Relaxed surfaces of SnLi2Rh3 (P-3m1)

Miller indices refer to the conventional cell with roughly a = 4.3 Å, c = 5.3 Å. A slab's termination, or an adsorbate's site, needn't be the most stable one. Unless it was free, the lattice is the bulk crystal's, which may come from another functional.

A (10-10) slab (8 Li, 12 Rh and 4 Sn atoms), relaxed in r2SCAN+rVV10:
24
Lattice="4.2675 0 0 0 5.2295 0 0 0 27.8913" pbc="T T F"
Li 0 1.436 6.914
Rh 0 3.958 7.556
Sn 2.134 0.094 8.307
Rh 2.134 2.684 8.457
Rh 0 0.901 9.597
Li 0 3.41 9.838
Rh 2.134 4.35 10.829
Li 2.134 1.786 10.885
Sn 0 0.01 12.093
Rh 0 2.619 12.164
Rh 2.134 0.945 13.329
Li 2.134 3.495 13.296
Li 0 1.735 14.595
Rh 0 4.284 14.562
Rh 2.134 2.611 15.727
Sn 2.134 5.219 15.799
Li 0 3.444 17.007
Rh 0 0.88 17.062
Li 2.134 1.82 18.054
Rh 2.134 4.328 18.294
Rh 0 2.546 19.434
Sn 0 5.136 19.584
Rh 2.134 1.271 20.335
Li 2.134 3.794 20.978

A (01-12) slab (10 Li, 15 Rh and 5 Sn atoms), relaxed in r2SCAN+rVV10:
30
Lattice="4.2675 0 0 0 9.0544 0 0 0 22.975" pbc="T T F"
Li 0 6.095 6.638
Li 0 3.051 6.957
Sn 0 8.979 7.088
Rh 2.134 1.369 7.304
Rh 2.134 7.433 7.479
Rh 2.134 4.92 7.55
Rh 0 4.6 9.167
Rh 0 1.438 9.331
Sn 2.134 2.981 9.327
Rh 0 7.532 9.328
Li 2.134 9.027 9.444
Li 2.134 6.105 9.582
Li 0 0.031 11.489
Rh 2.134 1.507 11.488
Li 0 2.982 11.486
Rh 2.134 4.457 11.487
Sn 0 6.034 11.488
Rh 2.134 7.611 11.488
Li 2.134 5.963 13.394
Li 2.134 3.042 13.531
Sn 2.134 0.033 13.648
Rh 0 1.576 13.644
Rh 0 4.536 13.647
Rh 0 7.468 13.808
Rh 2.134 7.148 15.425
Rh 2.134 4.635 15.496
Rh 2.134 1.645 15.671
Sn 0 3.089 15.888
Li 0 9.017 16.018
Li 0 5.973 16.337

A (10-11) slab (10 Li, 15 Rh and 5 Sn atoms), relaxed in r2SCAN+rVV10 with the first 12 atoms held:
30
Lattice="4.2675 0 0 2.1338 6.4036 0 0 0 27.9693" pbc="T T F"
Sn 4.268 0.005 11.731
Li 2.134 2.158 11.745
Li 4.268 4.255 11.718
Rh 4.268 2.14 13.241
Rh 2.134 4.226 13.206
Rh 2.134 0.054 13.275
Li 2.134 2.122 14.736
Sn 4.268 4.275 14.75
Li 4.268 0.025 14.763
Rh 4.268 2.093 16.224
Rh 2.134 0.007 16.259
Rh 2.134 4.324 16.293
Rh 4.268 3.012 7.21
Rh 4.268 5.878 7.359
Rh 2.134 4.508 7.702
Sn 2.134 2 8.511
Li 4.268 0.25 8.714
Li 4.268 4.33 9.141
Rh 2.134 0.017 10.206
Rh 4.268 2.199 10.216
Rh 2.134 4.225 10.276
Li 2.134 6.378 17.746
Sn 2.134 2.144 17.774
Li 4.268 4.302 17.789
Rh 4.268 2.206 19.325
Rh 2.134 4.257 19.335
Rh 4.268 6.36 19.263
Sn 4.268 0.032 20.727
Li 2.134 2.095 20.879
Li 4.268 4.285 20.878

A (01-11) slab (20 Li, 30 Rh and 10 Sn atoms), relaxed in r2SCAN+rVV10:
60
Lattice="6.7498 0 0 2.6982 8.0974 0 0 0 29.4307" pbc="T T F"
Li 5.302 4.666 7.434
Li 4.101 1.267 7.496
Rh 5.021 7.372 7.704
Rh 7.201 6.509 8.427
Sn 1.498 4.063 8.518
Sn 9.322 8.045 8.464
Rh 6.134 2.504 8.664
Rh 1.953 1.497 9.097
Rh 3.434 5.687 9.106
Li 3.915 3.165 9.661
Li 5.397 7.204 9.985
Rh 4.714 0.705 10.134
Rh 6.09 4.677 10.118
Li 8.041 6.316 10.757
Li 6.775 2.239 10.908
Rh 1.968 3.871 11.155
Rh 3.251 7.888 11.173
Sn 2.663 1.353 11.657
Sn 4.067 5.403 11.669
Rh 4.724 2.91 12.11
Rh 6.097 6.981 12.275
Li 5.414 0.46 12.693
Li 6.761 4.486 12.674
Rh 2.026 6.077 13.187
Rh 0.708 2.02 13.27
Li 2.681 3.621 13.706
Li 3.98 7.659 13.682
Rh 3.314 1.116 14.214
Rh 4.677 5.219 14.24
Sn 5.352 2.714 14.651
Sn 6.79 6.735 14.78
Rh 6.13 0.235 15.217
Rh 7.465 4.23 15.191
Li 1.412 1.79 15.749
Li 2.711 5.828 15.724
Rh 3.366 3.372 16.243
Rh 4.684 7.429 16.161
Li 4.03 0.891 16.738
Li 5.38 4.963 16.757
Rh 6.045 2.468 17.156
Rh 7.418 6.539 17.321
Sn 8.074 4.046 17.762
Sn 2.729 8.096 17.773
Rh 2.141 1.561 18.258
Rh 3.424 5.578 18.276
Li 5.367 7.21 18.523
Li 4.101 3.133 18.674
Rh 4.73 0.647 19.296
Rh 6.052 4.772 19.313
Li 6.744 2.244 19.446
Li 8.226 6.284 19.77
Rh 1.958 3.762 20.325
Rh 3.439 7.952 20.333
Rh 6.008 6.945 20.767
Sn 3.894 5.386 20.913
Sn 2.82 1.404 20.966
Rh 4.941 2.94 21.004
Rh 7.121 2.077 21.727
Li 5.342 0.084 21.935
Li 6.84 4.783 21.997

A (11-20) slab (10 Li, 15 Rh and 5 Sn atoms), relaxed in r2SCAN+rVV10:
30
Lattice="5.2295 0 0 0 7.3916 0 0 0 22.8751" pbc="T T F"
Li 3.854 1.157 6.747
Li 1.375 6.234 6.747
Sn 0 3.696 7.097
Rh 1.255 1.415 7.403
Rh 2.615 3.696 7.41
Rh 3.974 5.976 7.403
Sn 0 0 9.249
Rh 2.615 0 9.238
Rh 4.282 2.454 9.275
Rh 0.948 4.938 9.275
Li 1.746 2.486 9.475
Li 3.483 4.906 9.475
Rh 0.86 1.197 11.438
Li 3.424 1.223 11.438
Sn 0 3.696 11.438
Rh 2.615 3.696 11.438
Li 1.805 6.169 11.438
Rh 4.369 6.194 11.438
Li 1.746 2.486 13.4
Li 3.483 4.906 13.4
Sn 0 0 13.626
Rh 2.615 0 13.638
Rh 4.282 2.454 13.6
Rh 0.948 4.938 13.6
Rh 1.255 1.415 15.472
Rh 2.615 3.696 15.465
Rh 3.974 5.976 15.472
Sn 0 3.696 15.778
Li 3.854 1.157 16.128
Li 1.375 6.234 16.128

A (0001) slab (12 Li, 18 Rh and 6 Sn atoms), relaxed in r2SCAN+rVV10:
36
Lattice="4.2675 0 0 0 7.3916 0 0 0 30.0284" pbc="T T F"
Rh 0 7.367 7.536
Li 2.134 5.863 7.614
Li 0 2.581 7.853
Rh 2.134 1.052 8.744
Rh 0 5.052 8.957
Sn 2.134 3.604 9.491
Sn 0 0.08 10.041
Rh 0 2.592 10.633
Rh 2.134 6.057 10.636
Li 2.134 1.214 11.542
Li 0 4.984 11.617
Rh 2.134 3.708 12.204
Rh 0 0.007 12.576
Li 0 2.509 13.208
Li 2.134 6.115 13.189
Rh 2.134 1.16 14.081
Rh 0 4.993 14.134
Sn 2.134 3.653 14.83
Sn 0 0.043 15.199
Rh 0 2.536 15.948
Rh 2.134 6.094 15.895
Li 2.134 1.187 16.821
Li 0 4.973 16.839
Rh 2.134 3.689 17.452
Rh 0 7.38 17.824
Li 2.134 6.103 18.411
Li 0 2.482 18.486
Rh 2.134 1.104 19.396
Rh 0 5.031 19.392
Sn 2.134 3.616 19.988
Sn 0 0.092 20.537
Rh 2.134 6.035 21.071
Rh 0 2.644 21.284
Li 2.134 1.115 22.176
Li 0 5.225 22.415
Rh 2.134 3.721 22.492

A (10-12) slab (10 Li, 15 Rh and 5 Sn atoms), relaxed in r2SCAN+rVV10:
30
Lattice="4.2675 0 0 0 9.0544 0 0 0 24.339" pbc="T T F"
Li 2.134 0.832 7.037
Rh 0 5.999 7.654
Sn 0 3.071 7.828
Rh 2.134 7.309 8.07
Rh 0 0.463 8.516
Li 2.134 4.899 8.597
Rh 2.134 2.493 9.253
Li 0 7.201 9.625
Rh 0 4.576 9.966
Sn 2.134 9.049 10.029
Li 0 2.022 10.677
Rh 2.134 6.486 10.738
Li 2.134 3.987 11.359
Rh 0 8.642 11.621
Rh 2.134 1.513 12.17
Sn 0 6.041 12.17
Rh 0 3.439 12.718
Li 2.134 8.095 12.98
Rh 2.134 5.595 13.601
Li 0 1.005 13.662
Sn 2.134 3.032 14.31
Rh 0 7.505 14.373
Li 0 4.88 14.714
Rh 2.134 0.534 15.086
Li 2.134 7.182 15.742
Rh 0 2.564 15.823
Rh 2.134 4.772 16.269
Sn 0 9.01 16.511
Rh 0 6.082 16.685
Li 2.134 2.195 17.302

A (02-21) slab (24 Li, 36 Rh and 12 Sn atoms), relaxed in r2SCAN+rVV10:
72
Lattice="8.5351 0 0 -2.1338 11.0927 0 0 0 24.7939" pbc="T T F"
Rh 0.001 2.616 7.719
Rh 0.054 9.61 7.744
Rh 4.213 9.628 7.74
Li 2.455 3.644 7.808
Li 6.076 3.624 7.835
Li 0.004 6.988 7.768
Li 4.266 7.003 7.8
Sn 0.007 0.022 7.885
Sn 4.261 0.218 8.007
Rh 2.07 1.272 8.943
Rh 6.467 1.252 8.938
Rh 6.401 8.714 8.931
Rh 2.135 8.752 8.942
Rh 0.01 4.633 9.098
Rh 4.255 4.794 9.272
Sn 2.091 6.209 9.628
Sn 6.443 6.173 9.56
Li 4.278 2.368 9.863
Li -0.001 9.909 10.008
Li 4.271 9.885 10.012
Li -0.007 2.374 10.092
Rh -0.017 7.429 10.521
Rh 4.281 7.396 10.519
Rh 2.149 3.705 10.567
Rh 6.39 3.711 10.598
Rh 6.403 11.028 10.69
Rh 2.134 11.065 10.694
Li 2.144 8.645 11.513
Li 6.39 8.646 11.514
Sn 2.131 1.267 11.608
Sn 6.405 1.265 11.6
Li 0.006 4.854 11.607
Li 4.263 4.873 11.682
Rh 6.409 6.148 12.224
Rh 2.126 6.125 12.318
Rh -0.014 9.858 12.397
Rh 4.282 9.86 12.397
Rh 4.275 2.5 12.476
Rh -0.008 2.476 12.57
Li 2.138 3.752 13.112
Li 6.395 3.771 13.187
Sn -0.004 7.36 13.194
Sn 4.27 7.357 13.186
Li -2.122 11.071 13.28
Li 2.124 11.073 13.281
Rh 2.134 8.652 14.1
Rh 6.4 8.689 14.104
Rh 0.012 4.913 14.196
Rh 4.253 4.919 14.226
Rh 2.12 1.228 14.275
Rh 6.418 1.196 14.273
Li 6.409 6.251 14.702
Li -0.003 9.833 14.781
Li 4.268 9.808 14.786
Li 2.124 6.257 14.931
Sn 4.311 2.416 15.166
Sn -0.042 2.451 15.234
Rh 2.146 3.831 15.522
Rh 6.391 3.991 15.696
Rh -0.065 7.372 15.856
Rh 4.332 7.353 15.85
Rh 2.133 10.966 15.852
Rh 6.402 11.003 15.863
Sn 2.141 8.407 16.787
Sn 6.395 8.603 16.909
Li 2.136 1.621 16.994
Li 6.398 1.637 17.026
Li 0.325 5 16.959
Li 3.946 4.98 16.986
Rh 4.214 10.107 17.05
Rh 6.4 6.008 17.075
Rh 0.054 10.09 17.054

A (11-22) slab (14 Li, 21 Rh and 7 Sn atoms), relaxed in r2SCAN+rVV10 with the first 14 atoms held:
42
Lattice="6.7498 0 0 0 7.3916 0 0 0 25.3758" pbc="T T F"
Li 1.334 1.232 11.013
Rh 4.773 4.928 11.065
Rh 1.981 6.16 11.541
Li 5.42 2.464 11.593
Rh 6.077 0 12.13
Sn 2.703 3.696 12.13
Rh 3.424 1.232 12.718
Li 6.735 4.928 12.666
Rh 0.632 2.464 13.194
Li 4.071 6.16 13.246
Sn 1.353 0 13.783
Rh 4.728 3.696 13.783
Li 5.386 1.232 14.319
Rh 2.075 4.928 14.371
Sn 6.731 7.154 7.233
Li 4.017 1.203 7.524
Rh 3.125 4.221 7.461
Rh 0.812 4.836 8.035
Li 1.346 2.286 8.056
Rh 4.655 6.074 8.313
Sn 5.369 3.598 8.768
Rh 2.024 7.27 8.835
Rh 6.133 1.181 9.348
Li 2.711 4.924 9.633
Rh 3.266 2.446 9.773
Li 0.001 6.141 10.006
Sn 4.052 0.038 10.479
Rh 0.648 3.641 10.458
Li 2.742 2.439 14.823
Rh 6.043 6.213 14.891
Sn 0.029 3.702 15.436
Rh 3.318 0.012 15.565
Li 4.063 4.986 15.673
Rh 0.79 1.286 16.059
Rh 4.598 2.616 16.528
Li 1.191 6.172 16.634
Rh 2.233 3.751 16.924
Sn 5.442 0.204 17.128
Rh 5.731 4.971 17.455
Li 2.733 1.19 17.849
Rh 3.408 5.805 17.764
Li 0.043 2.702 18.203

A (11-21) slab (24 Li, 36 Rh and 12 Sn atoms), relaxed in r2SCAN+rVV10:
72
Lattice="6.7498 0 0 1.3447 12.3702 0 0 0 26.1938" pbc="T T F"
Li 6.441 7.353 7.102
Sn 7.935 11.901 7.378
Li 3.413 8.093 7.528
Li 2.629 1.096 7.555
Rh 3.732 5.47 7.95
Rh 1.331 9.312 8.227
Li 5.39 2.463 8.28
Rh 3.39 11.03 8.427
Rh 6.085 5.114 8.556
Rh 1.544 6.448 8.702
Sn 1.562 3.666 8.929
Rh 5.88 12.231 8.863
Sn 5.536 9.635 8.982
Rh 0.721 1.105 9.348
Rh 4.916 7.152 9.538
Rh 3.33 2.104 10.03
Li 1.344 10.996 10.04
Li 4.11 4.54 10.086
Rh 7.35 8.369 10.423
Rh 3.328 9.515 10.591
Li 3.901 12.107 10.589
Rh 6.201 3.397 10.699
Li 6.763 5.899 10.726
Sn 2.746 6.984 11.047
Sn 5.412 0.91 11.093
Rh 6.055 10.694 11.436
Rh 2.056 4.477 11.454
Li 1.383 1.986 11.715
Li 5.319 8.219 11.84
Rh 4.723 5.74 12.225
Rh 1.94 11.963 12.262
Li 4.129 3.228 12.372
Li 1.374 9.508 12.47
Rh 3.326 0.754 12.769
Rh 7.444 6.981 12.809
Sn 4.008 10.58 13.032
Sn 6.789 4.439 13.162
Rh 6.126 1.894 13.425
Rh 3.353 8.038 13.385
Li 2.673 5.511 13.724
Li 6.668 11.79 13.822
Rh 2.107 3.056 13.932
Rh 6.074 9.279 13.969
Li 5.478 6.8 14.354
Li 1.319 0.662 14.479
Rh 1.992 10.542 14.74
Rh 4.742 4.325 14.758
Sn 4.04 1.738 15.101
Sn 1.301 8.034 15.147
Li 4.034 9.119 15.467
Rh 4.596 11.621 15.495
Li 6.896 2.912 15.605
Rh 0.719 5.504 15.602
Rh 3.447 6.65 15.77
Li 6.687 10.479 16.108
Rh 6.122 0.545 16.163
Li 2.704 4.022 16.154
Rh 5.881 7.866 16.655
Rh 1.982 1.543 16.846
Sn 5.261 5.383 17.212
Rh 4.917 2.788 17.33
Sn 2.486 11.352 17.265
Rh 2.504 8.571 17.491
Rh 4.712 9.904 17.637
Rh 0.657 3.989 17.767
Li 4.062 0.186 17.914
Rh 2.716 5.706 17.967
Rh 7.065 9.548 18.244
Li 6.824 1.552 18.639
Li 7.384 6.926 18.666
Sn 2.862 3.117 18.816
Li 4.356 7.665 19.092

A (20-21) slab (24 Li, 36 Rh and 12 Sn atoms), relaxed in r2SCAN+rVV10 with the first 26 atoms held:
72
Lattice="4.2675 0 0 0 22.1854 0 0 0 24.7939" pbc="T T F"
Sn 0 9.861 10.655
Sn 2.134 20.954 10.655
Rh 0 3.232 10.925
Rh 2.134 14.325 10.925
Li 2.134 7.785 11.228
Li 0 18.878 11.228
Rh 2.134 1.234 11.526
Rh 0 12.327 11.526
Li 0 5.775 11.824
Li 2.134 16.868 11.824
Rh 2.134 10.329 12.126
Rh 0 21.421 12.126
Sn 2.134 3.699 12.397
Sn 0 14.792 12.397
Rh 0 8.163 12.668
Rh 2.134 19.255 12.668
Li 0 1.623 12.97
Li 2.134 12.716 12.97
Rh 2.134 6.165 13.268
Rh 0 17.257 13.268
Li 0 10.706 13.566
Li 2.134 21.799 13.566
Rh 0 4.167 13.869
Rh 2.134 15.259 13.869
Sn 2.134 8.63 14.139
Sn 0 19.723 14.139
Sn 0 0.041 7.276
Rh 0 14.471 7.625
Rh 2.134 3.846 7.688
Li 0 9.389 7.675
Li 2.134 20.175 7.679
Rh 0 2.467 8.242
Li 2.134 7.028 8.235
Li 0 18.045 8.202
Rh 2.134 13.303 8.467
Rh 2.134 0.548 8.634
Rh 0 11.883 8.669
Sn 0 5.029 8.83
Sn 2.134 15.961 8.764
Rh 2.134 9.527 9.204
Rh 0 20.486 9.19
Li 2.134 2.81 9.719
Rh 0 7.454 9.735
Rh 2.134 18.44 9.721
Li 0 14.029 9.831
Li 0 0.815 10.148
Rh 2.134 5.368 10.335
Li 2.134 11.837 10.265
Rh 0 16.472 10.305
Rh 2.134 2.02 14.489
Li 0 6.654 14.529
Rh 0 13.123 14.459
Li 2.134 17.677 14.646
Li 2.134 4.462 14.963
Rh 0 0.051 15.073
Rh 2.134 11.038 15.059
Li 0 15.682 15.075
Rh 0 8.964 15.59
Rh 2.134 20.191 15.604
Sn 0 2.53 16.03
Sn 2.134 13.462 15.964
Rh 2.134 6.609 16.125
Rh 0 17.943 16.16
Rh 0 5.188 16.327
Li 2.134 0.447 16.592
Li 0 11.463 16.559
Rh 2.134 16.024 16.552
Li 2.134 9.102 17.119
Rh 0 14.645 17.106
Li 0 20.502 17.115
Rh 2.134 4.02 17.169
Sn 2.134 18.45 17.517

A (10-14) slab (18 Li, 27 Rh and 9 Sn atoms), relaxed in r2SCAN+rVV10:
54
Lattice="4.2675 0 0 0 15.6809 0 0 0 24.3121" pbc="T T F"
Li 0 12.337 7.004
Li 0 7.079 7.056
Sn 0 1.905 7.201
Rh 0 9.766 7.352
Rh 0 15.003 7.376
Rh 0 4.546 7.728
Sn 2.134 13.858 8.347
Li 2.134 8.556 8.385
Rh 2.134 11.179 8.353
Rh 2.134 0.857 8.48
Li 2.134 3.344 8.523
Rh 2.134 5.826 8.481
Rh 0 7.765 9.563
Rh 0 13.039 9.646
Li 0 0.003 9.733
Rh 0 2.609 9.713
Sn 0 10.415 9.767
Li 0 5.249 9.943
Li 2.134 1.709 10.876
Rh 2.134 4.314 10.919
Sn 2.134 6.961 10.9
Li 2.134 12.188 10.899
Rh 2.134 14.772 10.901
Rh 2.134 9.567 11.038
Rh 0 0.839 12.051
Li 0 13.931 12.075
Sn 0 3.488 12.156
Li 0 8.726 12.237
Rh 0 11.328 12.156
Rh 0 6.137 12.261
Rh 2.134 13.09 13.275
Sn 2.134 0.015 13.412
Rh 2.134 2.662 13.393
Li 2.134 5.267 13.436
Rh 2.134 7.885 13.411
Li 2.134 10.468 13.413
Li 0 1.727 14.369
Sn 0 12.242 14.545
Rh 0 4.366 14.599
Li 0 6.973 14.579
Rh 0 9.618 14.666
Rh 0 14.892 14.749
Rh 2.134 1.15 15.831
Li 2.134 3.631 15.789
Rh 2.134 6.119 15.832
Li 2.134 14.101 15.927
Sn 2.134 8.799 15.965
Rh 2.134 11.478 15.959
Rh 0 2.43 16.584
Rh 0 7.654 16.937
Rh 0 12.891 16.96
Sn 0 5.071 17.112
Li 0 10.32 17.308
Li 0 15.577 17.256

A (10-13) slab (14 Li, 21 Rh and 7 Sn atoms), relaxed in r2SCAN+rVV10 with the first 16 atoms held:
42
Lattice="4.2675 0 0 2.1338 12.2588 0 0 0 25.0806" pbc="T T F"
Rh 4.268 3.346 10.607
Li 4.268 0.756 10.891
Rh 2.134 10.43 11.186
Sn 2.134 7.804 11.395
Rh 2.134 5.179 11.604
Li 2.134 2.594 11.9
Rh 2.134 0.004 12.184
Li 4.268 9.672 12.467
Rh 4.268 7.087 12.763
Sn 4.268 4.462 12.972
Rh 4.268 1.836 13.181
Li 2.134 11.51 13.476
Rh 2.134 8.92 13.76
Li 2.134 6.329 14.044
Rh 2.134 3.745 14.339
Sn 2.134 1.119 14.548
Li 2.134 0.59 7.065
Rh 4.267 10.284 7.523
Li 4.267 7.547 7.566
Sn 4.267 2.296 8.22
Rh 4.267 5.04 8.444
Rh 2.134 11.877 8.418
Li 2.133 9.203 8.692
Rh 2.134 6.442 9.061
Li 2.133 3.969 9.318
Rh 2.134 1.486 9.551
Sn 4.268 11.136 9.861
Rh 4.267 8.477 9.956
Li 4.268 6.001 10.551
Rh 4.266 10.78 14.824
Li 4.267 8.14 15.008
Li 4.267 2.972 15.345
Rh 4.267 5.541 15.331
Rh 4.268 0.544 15.998
Sn 2.132 10.142 16.217
Rh 2.133 7.444 16.342
Li 2.134 4.967 16.626
Rh 2.134 2.515 16.782
Rh 4.266 9.095 17.288
Li 4.267 12.024 17.396
Rh 4.269 3.748 17.515
Sn 4.267 6.52 17.725

A (02-21) slab (36 Li, 54 Rh and 18 Sn atoms), relaxed in r2SCAN+rVV10 with the first 45 atoms held:
108
Lattice="11.2961 0 0 2.4184 12.5722 0 0 0 24.8335" pbc="T T F"
Rh 6.398 0.942 10.694
Rh 10.487 2.328 10.674
Rh 3.28 3.715 10.655
Rh 7.204 5.133 10.694
Rh 11.293 6.519 10.674
Rh 4.086 7.906 10.655
Rh 8.011 9.324 10.694
Rh 12.1 10.71 10.674
Rh 4.893 12.096 10.655
Li 4.054 1.393 11.538
Sn 8.066 2.794 11.546
Li 4.86 5.584 11.538
Sn 8.873 6.985 11.546
Li 5.666 9.775 11.538
Sn 9.679 11.176 11.546
Li 11.273 0.004 11.553
Li 12.079 4.195 11.553
Li 12.885 8.386 11.553
Rh 8.928 0.455 12.397
Rh 1.556 1.873 12.437
Rh 5.645 3.26 12.417
Rh 9.734 4.646 12.397
Rh 2.363 6.064 12.437
Rh 6.452 7.451 12.417
Rh 10.541 8.837 12.397
Rh 3.169 10.255 12.437
Rh 7.258 11.641 12.417
Li 6.431 0.936 13.296
Li 10.508 2.324 13.28
Sn 3.224 3.726 13.288
Li 7.237 5.127 13.296
Li 11.314 6.515 13.28
Sn 4.031 7.916 13.288
Li 8.043 9.317 13.296
Li 12.12 10.706 13.28
Sn 4.837 12.107 13.288
Rh 4.086 1.387 14.139
Rh 4.893 5.578 14.139
Rh 5.699 9.768 14.139
Rh 11.293 0 14.159
Rh 8.011 2.805 14.179
Rh 12.1 4.191 14.159
Rh 8.817 6.996 14.179
Rh 12.906 8.382 14.159
Rh 9.623 11.186 14.179
Li 9.131 6.939 6.293
Li 10.007 11.266 6.363
Rh 9.753 4.636 7.537
Rh 10.658 8.903 7.511
Rh 6.365 7.419 7.641
Rh 7.334 11.764 7.584
Li 10.511 2.075 7.798
Li 3.732 8.025 7.872
Sn 8.132 9.316 7.893
Li 4.656 12.032 7.921
Li 3.323 3.719 8.022
Sn 7.202 4.987 7.957
Sn 6.65 1.028 8.056
Rh 11.279 6.524 8.135
Rh 12.208 10.844 8.115
Rh 8.235 2.836 8.912
Rh 8.852 6.953 8.881
Rh 5.759 9.743 8.942
Rh 9.762 11.148 8.907
Rh 11.908 4.18 9.019
Rh 4.111 1.186 9.068
Rh 4.935 5.748 9.066
Rh 12.745 8.467 9.06
Rh 11.233 0.004 9.154
Sn 1.669 1.886 9.731
Li 5.616 3.263 9.726
Sn 2.415 6.029 9.697
Li 8.86 0.448 9.786
Sn 3.307 10.214 9.757
Li 9.663 4.721 9.94
Li 10.417 8.817 9.911
Li 6.459 7.501 9.996
Li 7.25 11.573 9.962
Li 2.479 6.075 14.913
Li 6.394 7.464 14.852
Li 1.635 1.856 15.001
Sn 8.854 0.465 15.102
Li 5.663 3.322 15.079
Sn 9.646 4.67 15.086
Sn 10.455 8.842 15.094
Li 3.245 10.218 15.053
Li 7.289 11.575 15.075
Rh 10.566 2.327 15.649
Rh 6.349 0.96 15.69
Rh 7.226 5.341 15.787
Rh 11.487 6.42 15.772
Rh 7.968 9.117 15.775
Rh 12.208 10.688 15.809
Rh 3.088 3.776 15.94
Rh 4.837 12.13 15.932
Rh 3.975 7.915 16.003
Sn 3.988 1.468 16.742
Rh 12.807 8.401 16.651
Li 7.959 2.908 16.82
Sn 5.666 9.858 16.784
Li 9.602 11.09 16.829
Li 11.319 0.162 16.855
Sn 4.819 5.449 16.859
Li 12.003 4.056 17.006
Li 9.168 6.935 16.969
Rh 2.369 6.166 17.339
Rh 6.432 7.431 17.253
Li 3.094 9.888 17.894

A (10-11) slab (20 Li, 30 Rh and 10 Sn atoms), relaxed in r2SCAN+rVV10:
60
Lattice="4.2675 0 0 0 12.8072 0 0 0 29.4992" pbc="T T F"
Rh 0 1.186 7.185
Rh 0 11.122 7.448
Rh 2.134 12.535 7.678
Sn 2.134 2.185 8.593
Li 0 4.288 8.599
Li 2.134 6.438 8.571
Sn 0 8.625 8.636
Li 2.134 10.512 8.866
Li 0 12.772 9.131
Rh 0 6.436 10.111
Rh 0 2.181 10.203
Rh 2.134 4.254 10.166
Rh 2.134 8.531 10.215
Rh 0 10.647 10.29
Rh 2.134 12.786 10.283
Li 2.134 2.17 11.728
Li 0 4.276 11.655
Sn 2.134 6.374 11.697
Li 0 8.542 11.741
Li 2.134 10.632 11.73
Sn 0 0.014 11.813
Rh 0 2.191 13.212
Rh 2.134 4.219 13.203
Rh 2.134 8.528 13.223
Rh 0 10.605 13.205
Rh 2.134 0.062 13.303
Rh 0 6.446 13.267
Li 2.134 2.13 14.749
Sn 0 4.275 14.75
Li 0 8.497 14.721
Sn 2.134 10.679 14.75
Li 0 0.053 14.778
Li 2.134 6.42 14.75
Rh 0 2.104 16.233
Rh 2.134 8.488 16.197
Rh 2.134 0.022 16.276
Rh 2.134 4.332 16.296
Rh 0 6.359 16.288
Rh 0 10.753 16.294
Sn 0 8.536 17.686
Li 0 0.008 17.758
Sn 2.134 2.176 17.802
Li 0 4.274 17.844
Li 2.134 6.38 17.772
Li 2.134 10.726 17.77
Rh 2.134 8.572 19.216
Rh 0 10.711 19.209
Rh 2.134 0.019 19.284
Rh 2.134 4.297 19.334
Rh 0 6.369 19.296
Rh 0 2.115 19.388
Li 0 8.586 20.369
Li 2.134 10.846 20.633
Li 2.134 2.112 20.928
Li 0 4.262 20.901
Sn 2.134 6.365 20.906
Sn 0 12.733 20.863
Rh 2.134 8.823 21.821
Rh 0 10.236 22.051
Rh 0 7.365 22.314
